Relaxed surfaces of MnCoSi (P63/mmc)

Miller indices refer to the conventional cell with roughly a = 4.0 Å, c = 5.0 Å. A slab's termination, or an adsorbate's site, needn't be the most stable one. Unless it was free, the lattice is the bulk crystal's, which may come from another functional.

A (0001) slab (8 Co, 8 Mn and 8 Si atoms, net moment 2.4 μB), relaxed in r2SCAN with the first 12 atoms held:
24
Lattice="3.9331 0 0 -1.9666 3.4062 0 0 0 33.764" pbc="T T F"
Co 1.967 1.135 12.336
Si 0 2.271 12.336
Mn 0 0 13.636
Si 1.967 1.135 14.934
Co 0 2.271 14.934
Mn 0 0 16.232
Co 1.967 1.135 17.532
Si 0 2.271 17.532
Mn 0 0 18.832
Si 1.967 1.135 20.13
Co 0 2.271 20.13
Mn 0 0 21.428
Si 0 2.271 7.139
Co 1.967 1.135 7.686
Mn 0 0 8.354
Co 0 2.271 9.501
Si 1.967 1.135 9.938
Mn 0 0 11.012
Si 0 2.271 22.688
Co 1.967 1.135 22.832
Mn 0 0 24.029
Si 1.967 1.135 25.385
Co 0 2.271 25.401
Mn 0 0 26.585

A (0001) slab (16 Co, 16 Mn and 16 Si atoms, net moment 2.6 μB), relaxed in r2SCAN with the first 26 atoms held:
48
Lattice="3.9331 0 0 0 6.8124 0 0 0 35.0639" pbc="T T F"
Mn 0 0 12.336
Mn 1.967 3.406 12.336
Co 1.967 1.135 13.636
Si 0 2.271 13.636
Co 0 4.542 13.636
Si 1.967 5.677 13.636
Mn 0 0 14.936
Mn 1.967 3.406 14.936
Si 1.967 1.135 16.234
Co 0 2.271 16.234
Si 0 4.542 16.234
Co 1.967 5.677 16.234
Mn 0 0 17.532
Mn 1.967 3.406 17.532
Co 1.967 1.135 18.832
Si 0 2.271 18.832
Co 0 4.542 18.832
Si 1.967 5.677 18.832
Mn 0 0 20.132
Mn 1.967 3.406 20.132
Si 1.967 1.135 21.43
Co 0 2.271 21.43
Si 0 4.542 21.43
Co 1.967 5.677 21.43
Mn 0 0 22.728
Mn 1.967 3.406 22.728
Mn 0 6.809 7.224
Si 1.967 5.581 8.293
Si 0 2.322 8.355
Co 1.967 1.071 8.786
Co 0 4.582 8.899
Mn 1.967 3.377 9.645
Mn 0 0.014 9.819
Co 0 2.288 10.739
Co 1.967 5.654 10.693
Si 1.967 1.133 11.193
Si 0 4.543 11.226
Si 0 2.268 23.933
Si 1.967 5.674 23.904
Co 1.967 1.122 24.487
Co 0 4.547 24.473
Mn 1.967 3.391 25.334
Mn 0 0.013 25.487
Co 1.967 5.655 26.224
Co 0 2.281 26.288
Si 1.967 1.052 26.847
Si 0 4.641 26.841
Mn 1.967 3.381 27.788

A (10-12) slab (24 Co, 24 Mn and 24 Si atoms), relaxed in r2SCAN:
72
Lattice="3.9331 0 0 0 17.1355 0 0 0 25.2971" pbc="T T F"
Si 0 0.981 7.262
Mn 1.967 2.567 7.262
Mn 0 6.963 7.28
Si 0 9.549 7.262
Mn 1.967 11.135 7.262
Mn 0 15.531 7.28
Si 0 4.188 7.39
Co 1.967 5.323 7.353
Si 0 12.756 7.39
Co 1.967 13.89 7.353
Co 1.967 0.008 7.802
Co 1.967 8.576 7.802
Co 0 2.57 9.144
Si 1.967 6.754 9.127
Co 0 11.138 9.144
Si 1.967 15.322 9.127
Co 0 5.512 9.311
Co 0 14.08 9.311
Mn 1.967 4.046 9.546
Mn 1.967 12.614 9.546
Mn 0 8.346 9.618
Mn 0 16.914 9.618
Si 1.967 1.48 9.661
Si 1.967 10.047 9.661
Si 0 4.185 11.186
Si 0 12.753 11.186
Co 1.967 8.482 11.292
Co 1.967 17.049 11.292
Mn 0 1.676 11.503
Mn 1.967 5.97 11.472
Mn 0 10.243 11.503
Mn 1.967 14.538 11.472
Si 0 7.652 12.146
Si 0 16.22 12.146
Co 1.967 3.619 12.313
Co 1.967 12.187 12.313
Si 1.967 1.423 13.134
Co 0 5.546 13.092
Si 1.967 9.99 13.134
Co 0 14.113 13.092
Mn 0 3.105 13.821
Mn 1.967 7.406 13.779
Mn 0 11.673 13.821
Mn 1.967 15.973 13.779
Co 0 0.6 14.081
Si 1.967 4.918 14.147
Co 0 9.168 14.081
Si 1.967 13.486 14.147
Mn 1.967 0.64 15.727
Si 0 7.525 15.66
Mn 1.967 9.207 15.727
Si 0 16.093 15.66
Mn 0 4.944 15.75
Mn 0 13.511 15.75
Co 1.967 3.418 15.886
Co 1.967 11.986 15.886
Si 0 2.177 16.128
Co 1.967 6.384 16.143
Si 0 10.744 16.128
Co 1.967 14.952 16.143
Co 0 0.395 17.549
Co 0 8.962 17.549
Si 1.967 4.747 17.802
Si 1.967 13.315 17.802
Co 0 3.658 17.862
Co 0 12.226 17.862
Mn 1.967 2.03 18.025
Mn 0 6.404 18.039
Mn 1.967 10.598 18.025
Mn 0 14.972 18.039
Si 1.967 8.012 18.107
Si 1.967 16.58 18.107

A (10-13) slab (28 Co, 28 Mn and 28 Si atoms), relaxed in r2SCAN with the first 30 atoms held:
84
Lattice="3.9331 0 0 0 22.9274 0 0 0 24.9576" pbc="T T F"
Si 0 6.992 10.87
Si 1.967 18.456 10.87
Mn 0 9.605 10.998
Mn 1.967 21.068 10.998
Si 1.967 0.754 11.128
Si 0 12.218 11.128
Co 1.967 11.206 11.642
Co 0 22.67 11.642
Mn 0 2.356 11.772
Mn 1.967 13.819 11.772
Co 0 4.968 11.899
Co 1.967 16.432 11.899
Si 1.967 3.956 12.414
Si 0 15.42 12.414
Mn 1.967 6.568 12.542
Mn 0 18.032 12.542
Si 1.967 9.182 12.671
Si 0 20.645 12.671
Co 0 8.17 13.186
Co 1.967 19.633 13.186
Mn 0 10.783 13.315
Mn 1.967 22.247 13.315
Co 1.967 1.932 13.443
Co 0 13.396 13.443
Si 0 0.92 13.958
Si 1.967 12.383 13.958
Mn 0 3.532 14.086
Mn 1.967 14.996 14.086
Si 0 6.146 14.215
Si 1.967 17.609 14.215
Mn 1.967 11.418 7.215
Mn 0 22.881 7.215
Si 1.967 1.591 7.501
Si 0 13.055 7.501
Co 0 2.741 7.627
Co 1.967 14.205 7.627
Mn 1.967 4.32 7.818
Mn 0 15.784 7.818
Si 1.967 6.872 8.178
Si 0 18.335 8.178
Co 0 5.807 8.599
Mn 0 8.454 8.558
Co 1.967 17.271 8.599
Mn 1.967 19.918 8.558
Co 0 11.058 8.779
Co 1.967 22.521 8.779
Si 1.967 10.022 9.354
Si 0 21.486 9.354
Mn 0 1.115 9.469
Mn 1.967 12.579 9.469
Co 1.967 2.555 9.642
Co 0 14.019 9.642
Si 0 3.813 9.682
Si 1.967 15.276 9.682
Mn 1.967 5.345 10.259
Co 1.967 7.977 10.308
Mn 0 16.809 10.259
Co 0 19.441 10.308
Co 1.967 5.115 14.757
Co 0 16.579 14.757
Mn 1.967 7.737 14.852
Mn 0 19.201 14.852
Co 1.967 10.451 15.232
Co 0 21.915 15.232
Si 0 9.216 15.37
Si 1.967 20.679 15.37
Mn 1.967 0.544 15.711
Mn 0 12.008 15.711
Si 1.967 3.054 15.769
Si 0 14.518 15.769
Co 0 1.961 16.011
Co 1.967 13.425 16.011
Mn 0 4.643 16.503
Co 0 7.24 16.527
Mn 1.967 16.106 16.503
Co 1.967 18.704 16.527
Si 1.967 6.197 16.959
Si 0 17.661 16.959
Mn 1.967 8.745 17.251
Co 0 10.285 17.347
Mn 0 20.209 17.251
Co 1.967 21.748 17.347
Si 0 0.041 17.357
Si 1.967 11.505 17.357
